Relaxed crystal structures

LaTiBi3 (Pbcm), relaxed in r2SCAN+rVV10:
{"group": "Pbcm", "cell": {"a": 13.77, "b": 6.563, "c": 6.359}, "sites": [["La", "4d", 0.1882, 0.0095, 0.25], ["Ti", "4c", 0.5885, 0.25, 0], ["Bi", "4c", 0.9974, 0.25, 0], ["Bi", "4d", 0.2741, 0.517, 0.25], ["Bi", "4d", 0.4303, 0.1046, 0.25]]}

Ti5Bi (P21/m), relaxed in r2SCAN+rVV10:
{"group": "P2_1/m", "cell": {"a": 6.39, "b": 4.757, "c": 7.408, "beta": 102.44}, "sites": [["Bi", "2e", 0.0512, 0.25, 0.1991], ["Ti", "2e", 0.5516, 0.25, 0.1913], ["Ti", "2e", 0.8722, 0.25, 0.523], ["Ti", "2e", 0.3915, 0.25, 0.5316], ["Ti", "2e", 0.699, 0.25, 0.8517], ["Ti", "2e", 0.2286, 0.25, 0.845]]}

La4Ge2Bi (I-42d), relaxed in r2SCAN+rVV10:
{"group": "I-42d", "cell": {"a": 9.546, "c": 9.452}, "sites": [["La", "16e", 0.0684, 0.1732, 0.318], ["Ge", "8d", 0.3695, 0.25, 0.125], ["Bi", "4a", 0, 0, 0]]}

La4Pb2Bi (I-42d), relaxed in r2SCAN+rVV10:
{"group": "I-42d", "cell": {"a": 9.866, "c": 9.833}, "sites": [["La", "16e", 0.0713, 0.1792, 0.3067], ["Pb", "8d", 0.3733, 0.25, 0.125], ["Bi", "4a", 0, 0, 0]]}

Li3La4Bi8 (P-4m2), relaxed in r2SCAN+rVV10:
{"group": "P-4m2", "cell": {"a": 4.554, "c": 20.981}, "sites": [["Li", "1a", 0, 0, 0], ["Li", "1b", 0.5, 0.5, 0], ["Li", "1c", 0.5, 0.5, 0.5], ["La", "2g", 0, 0.5, 0.1326], ["La", "2g", 0, 0.5, 0.6134], ["Bi", "2e", 0, 0, 0.2588], ["Bi", "2f", 0.5, 0.5, 0.2596], ["Bi", "2g", 0, 0.5, 0.4318], ["Bi", "2g", 0, 0.5, 0.9181]]}

Ti36H (P-3m1), no spin, relaxed in r2SCAN+rVV10:
{"group": "P-3m1", "cell": {"a": 8.791, "c": 9.254}, "sites": [["H", "1a", 0, 0, 0], ["Ti", "6i", 0.1137, 0.8863, 0.1249], ["Ti", "6i", 0.4441, 0.5559, 0.1259], ["Ti", "6i", 0.7771, 0.2229, 0.126], ["Ti", "6i", 0.1109, 0.8891, 0.6253], ["Ti", "6i", 0.4446, 0.5554, 0.6256], ["Ti", "6i", 0.7777, 0.2223, 0.6241]]}

La2BiTe (R-3m), relaxed in r2SCAN+rVV10:
{"group": "R-3m", "cell": {"a": 4.641, "c": 22.562}, "sites": [["Bi", "3a", 0, 0, 0], ["Te", "3b", 0, 0, 0.5], ["La", "6c", 0, 0, 0.2506]]}
